Relaxed structures from a DFT study of the reaction AlH3(N(CH3)3)* → AlH2(N(CH3)3)* + H* on Ir(111) precovered with 11.6 Al per nm²

They can include metastable forms and reference structures, such as a clean host or a free molecule. Learned potentials proposed many of the starting structures, and made any amorphous part.

A slab (Al12Ir96), relaxed in rev-vdW-DF2 with the first 64 atoms held:
108
Lattice="10.9144 0 0 -5.4572 9.4522 0 0 0 32.5" pbc="T T F"
Ir 1.364 0.788 6
Ir 4.093 0.788 6
Ir 6.822 0.788 6
Ir 9.55 0.788 6
Ir 0 3.151 6
Ir 2.729 3.151 6
Ir 5.457 3.151 6
Ir 8.186 3.151 6
Ir -1.364 5.514 6
Ir 1.364 5.514 6
Ir 4.093 5.514 6
Ir 6.822 5.514 6
Ir -2.729 7.877 6
Ir 0 7.877 6
Ir 2.729 7.877 6
Ir 5.457 7.877 6
Ir 0 0 8.228
Ir 2.729 0 8.228
Ir 5.457 0 8.228
Ir 8.186 0 8.228
Ir -1.364 2.363 8.228
Ir 1.364 2.363 8.228
Ir 4.093 2.363 8.228
Ir 6.822 2.363 8.228
Ir -2.729 4.726 8.228
Ir 0 4.726 8.228
Ir 2.729 4.726 8.228
Ir 5.457 4.726 8.228
Ir -4.093 7.089 8.228
Ir -1.364 7.089 8.228
Ir 1.364 7.089 8.228
Ir 4.093 7.089 8.228
Ir 0 1.575 10.456
Ir 2.729 1.575 10.456
Ir 5.457 1.575 10.456
Ir 8.186 1.575 10.456
Ir -1.364 3.938 10.456
Ir 1.364 3.938 10.456
Ir 4.093 3.938 10.456
Ir 6.822 3.938 10.456
Ir -2.729 6.301 10.456
Ir 0 6.301 10.456
Ir 2.729 6.301 10.456
Ir 5.457 6.301 10.456
Ir -4.093 8.665 10.456
Ir -1.364 8.665 10.456
Ir 1.364 8.665 10.456
Ir 4.093 8.665 10.456
Ir 1.364 0.788 12.684
Ir 4.093 0.788 12.684
Ir 6.822 0.788 12.684
Ir 9.55 0.788 12.684
Ir 0 3.151 12.684
Ir 2.729 3.151 12.684
Ir 5.457 3.151 12.684
Ir 8.186 3.151 12.684
Ir -1.364 5.514 12.684
Ir 1.364 5.514 12.684
Ir 4.093 5.514 12.684
Ir 6.822 5.514 12.684
Ir -2.729 7.877 12.684
Ir 0 7.877 12.684
Ir 2.729 7.877 12.684
Ir 5.457 7.877 12.684
Ir 5.451 0.003 14.894
Ir -1.355 2.362 14.892
Ir 1.368 2.364 14.896
Ir 4.098 2.36 14.887
Ir 6.816 2.367 14.894
Ir 0.002 4.725 14.891
Ir 2.73 4.722 14.896
Ir 5.465 4.731 14.889
Ir 8.178 4.729 14.896
Ir -4.087 7.086 14.898
Ir -1.37 7.094 14.896
Ir 1.369 7.082 14.892
Ir 4.094 7.088 14.884
Ir -2.729 9.443 14.889
Ir 2.735 9.448 14.899
Ir -5.456 9.451 14.884
Ir 2.735 1.578 17.111
Ir 5.468 1.569 17.146
Ir 8.208 1.565 17.112
Ir -1.343 3.928 17.101
Ir 4.094 3.932 17.111
Ir 0.019 6.288 17.101
Ir 5.441 6.309 17.135
Ir -4.107 8.675 17.136
Ir 1.385 8.65 17.112
Ir 0.004 1.567 17.154
Ir 6.827 3.925 17.218
Ir -2.713 6.292 17.19
Ir 2.738 6.302 17.155
Ir -1.35 8.667 17.218
Ir 4.106 8.657 17.173
Ir 1.386 3.926 17.28
Al 2.583 0.145 19.177
Al 9.515 0.792 19.189
Al 6.92 2.259 19.18
Al 2.994 2.998 19.202
Al -0.12 3.154 19.215
Al -2.599 4.638 19.198
Al 5.259 4.781 19.177
Al 1.301 5.616 19.214
Al -1.224 7.021 19.198
Al 6.684 7.168 19.176
Al 2.708 7.905 19.19
Al 0.14 9.417 19.18
